Relaxed crystal structures

YIrSi (P213), relaxed in r2SCAN:
{"group": "P2_13", "cell": {"a": 6.217}, "sites": [["Y", "4a", 0.1126, 0.1126, 0.1126], ["Ir", "4a", 0.4396, 0.4396, 0.4396], ["Si", "4a", 0.8305, 0.8305, 0.8305]]}

ScRhGe (Ima2), relaxed in r2SCAN:
{"group": "Ima2", "cell": {"a": 7.622, "b": 11.549, "c": 6.686}, "sites": [["Sc", "4b", 0.25, 0.199, 0.21], ["Sc", "4b", 0.25, 0.7784, 0.2386], ["Sc", "4b", 0.25, 0.999, 0.5917], ["Rh", "4a", 0, 0, 0.2552], ["Rh", "8c", 0.0229, 0.1218, 0.8895], ["Ge", "4b", 0.25, 0.978, 0.0089], ["Ge", "8c", 0.0024, 0.3331, 0.0125]]}

ScRhGe (P-62m), relaxed in r2SCAN:
{"group": "P-62m", "cell": {"a": 7.146, "c": 3.353}, "sites": [["Sc", "3f", 0.3929, 0, 0], ["Rh", "1a", 0, 0, 0], ["Rh", "2d", "1/3", "2/3", 0.5], ["Ge", "3g", 0.7243, 0, 0.5]]}
